Relaxed surfaces of YRhMoO6 (Pna21)

Miller indices refer to the conventional cell with roughly a = 11.1 Å, b = 5.2 Å, c = 7.3 Å. A slab's termination, or an adsorbate's site, needn't be the most stable one. Unless it was free, the lattice is the bulk crystal's, which may come from another functional.

A (310) slab with NH3 added as an adsorbate (3 H, 12 Mo, 1 N, 72 O, 12 Rh and 12 Y atoms), relaxed in r2SCAN with the first 34 atoms held:
112
Lattice="7.3581 0 0 0 19.0252 0 0 0 24.2788" pbc="T T F"
O 6.519 1.34 6.445
O 0.729 9.481 6.505
O 0.295 4.18 6.884
O 3.555 4.233 6.991
O 5.475 16.087 7.018
O 3.233 17.569 7.046
O 0.296 17.775 7.244
O 2.053 6.432 7.335
Y 5.653 3.265 7.366
O 3.876 14.005 7.351
O 1.715 1.048 7.602
O 7.161 13.859 7.553
Rh 7.353 15.82 7.579
Mo 7.259 0.375 7.749
O 5.559 5.489 7.746
Rh 0.098 5.983 7.673
Mo 3.806 15.953 7.654
O 5.663 10.114 7.801
Y 5.545 12.433 7.842
Mo 3.658 5.908 7.936
O 1.912 15.444 7.876
Rh 3.577 0.307 7.987
Mo 0.198 9.474 8.114
Y 1.808 3.226 8.218
Y 1.859 13.271 8.29
O 5.49 18.847 8.332
Rh 3.793 9.592 8.427
O 4.189 7.606 8.499
O 0.403 11.45 8.474
O 6.953 7.795 8.567
O 3.446 11.573 8.555
O 3.985 2.166 8.794
O 7.036 2.331 8.802
O 1.899 9.16 8.932
O 3.208 5.079 9.449
O 0.509 5.232 9.382
O 4.174 16.232 9.379
O 6.874 16.179 9.459
O 0.28 19.004 9.787
O 3.387 18.962 9.894
O 5.53 12.184 10.021
O 3.234 13.574 10.208
O 4.044 9.856 10.34
O 1.926 2.279 10.372
O 7.106 9.728 10.387
Rh 0.049 11.69 10.43
O 0.543 13.638 10.36
Y 5.5 17.954 10.382
Y 5.551 8.103 10.537
Rh 0.003 1.75 10.649
Mo 3.745 11.885 10.645
Mo 3.743 1.876 10.754
O 1.8 15.949 10.848
O 5.482 1.159 10.932
O 5.641 5.806 10.867
O 1.966 11.312 10.93
Mo 0.06 15.228 11.019
Rh 3.68 15.36 11.128
Mo 0.057 5.24 11.157
Y 1.874 9.027 11.228
O 4.227 3.467 11.42
Rh 3.726 5.419 11.351
O 0.372 7.251 11.448
O 3.429 7.378 11.418
O 5.603 14.83 11.404
Y 1.822 18.171 11.397
O 6.915 3.541 11.566
O 1.851 4.915 11.743
O 7.065 17.172 11.887
O 3.959 17.131 11.998
O 3.194 0.933 12.319
O 6.897 12.022 12.339
O 0.496 0.878 12.403
O 4.18 11.917 12.387
O 5.585 7.946 12.865
O 3.358 14.776 12.975
O 0.301 14.937 12.984
O 7.127 5.53 13.226
O 3.276 9.296 13.221
O 4.084 5.661 13.309
O 0.521 9.494 13.285
Rh 0.128 7.508 13.358
O 1.809 17.28 13.449
Y 5.54 3.827 13.48
Y 5.478 13.863 13.553
Mo 3.891 7.631 13.658
Mo 7.354 11.195 13.848
Rh 7.254 16.791 13.79
O 5.593 1.659 13.904
Y 1.864 4.662 13.929
O 1.983 6.983 13.997
Mo 3.58 16.726 14.03
Mo 0.127 1.147 14.127
O 1.883 11.59 14.095
Rh 3.675 1.284 14.2
O 3.488 3.249 14.232
Rh 3.791 11.086 14.196
O 5.391 16.051 14.178
O 0.195 3.099 14.432
Y 1.985 13.833 14.394
O 5.774 10.651 14.495
O 3.974 18.353 14.537
O 6.915 18.559 14.737
O 1.797 1.019 14.766
O 7.235 12.878 14.788
O 3.983 12.933 14.932
O 4.387 7.654 15.3
O 2.834 15.757 15.331
H 3.92 9.403 16.111
N 3.51 10.341 16.058
H 2.527 10.295 16.302
H 3.984 10.975 16.695

A (310) slab (12 Mo, 72 O, 12 Rh and 12 Y atoms), relaxed in r2SCAN with the first 34 atoms held:
108
Lattice="7.3581 0 0 0 19.0252 0 0 0 24.2788" pbc="T T F"
O 6.519 1.34 6.445
O 0.729 9.481 6.505
O 0.295 4.18 6.884
O 3.555 4.233 6.991
O 5.475 16.087 7.018
O 3.233 17.569 7.046
O 0.296 17.775 7.244
O 2.053 6.432 7.335
Y 5.653 3.265 7.366
O 3.876 14.005 7.351
O 1.715 1.048 7.602
O 7.161 13.859 7.553
Rh 7.353 15.82 7.579
Mo 7.259 0.375 7.749
O 5.559 5.489 7.746
Rh 0.098 5.983 7.673
Mo 3.806 15.953 7.654
O 5.663 10.114 7.801
Y 5.545 12.433 7.842
Mo 3.658 5.908 7.936
O 1.912 15.444 7.876
Rh 3.577 0.307 7.987
Mo 0.198 9.474 8.114
Y 1.808 3.226 8.218
Y 1.859 13.271 8.29
O 5.49 18.847 8.332
Rh 3.793 9.592 8.427
O 4.189 7.606 8.499
O 0.403 11.45 8.474
O 6.953 7.795 8.567
O 3.446 11.573 8.555
O 3.985 2.166 8.794
O 7.036 2.331 8.802
O 1.899 9.16 8.932
O 3.208 5.078 9.446
O 0.51 5.231 9.383
O 4.175 16.228 9.378
O 6.875 16.177 9.461
O 0.28 19.004 9.785
O 3.388 18.961 9.893
O 5.529 12.192 10.035
O 3.233 13.568 10.21
O 4.047 9.857 10.334
O 1.926 2.28 10.372
O 7.104 9.73 10.382
Rh 0.045 11.689 10.429
O 0.546 13.64 10.358
Y 5.501 17.957 10.382
Y 5.55 8.094 10.543
Rh 0.003 1.75 10.65
Mo 3.736 11.872 10.621
Mo 3.743 1.878 10.756
O 1.803 15.948 10.848
O 5.482 1.159 10.931
O 5.641 5.801 10.863
O 1.961 11.308 10.916
Mo 0.064 15.23 11.022
Rh 3.682 15.358 11.13
Mo 0.057 5.237 11.16
Y 1.871 9.014 11.237
O 4.225 3.468 11.421
Rh 3.725 5.42 11.35
O 0.368 7.252 11.447
O 3.426 7.379 11.398
O 5.605 14.829 11.407
Y 1.822 18.176 11.396
O 6.913 3.54 11.569
O 1.85 4.918 11.745
O 7.067 17.172 11.885
O 3.959 17.129 11.993
O 3.196 0.931 12.318
O 6.886 12.028 12.333
O 0.497 0.88 12.401
O 4.189 11.879 12.397
O 5.577 7.949 12.85
O 3.357 14.779 12.978
O 0.305 14.942 12.985
O 7.125 5.535 13.223
O 3.273 9.314 13.213
O 4.082 5.659 13.305
O 0.51 9.502 13.283
Rh 0.114 7.516 13.355
O 1.811 17.286 13.447
Y 5.537 3.836 13.487
Y 5.487 13.885 13.562
Mo 3.878 7.636 13.666
Mo 7.336 11.2 13.844
Rh 7.256 16.801 13.79
O 5.591 1.665 13.903
Y 1.866 4.675 13.937
O 1.982 6.993 13.98
O 1.879 11.62 14.035
Mo 3.58 16.733 14.031
Mo 0.127 1.154 14.125
Rh 3.777 11.127 14.107
Rh 3.674 1.288 14.199
O 3.482 3.251 14.227
O 5.394 16.061 14.178
O 0.196 3.103 14.427
O 5.731 10.675 14.443
Y 1.973 13.845 14.413
O 3.975 18.359 14.534
O 6.914 18.564 14.733
O 1.797 1.022 14.76
O 7.233 12.877 14.787
O 3.974 12.93 14.895
O 4.407 7.629 15.275
O 2.839 15.769 15.335
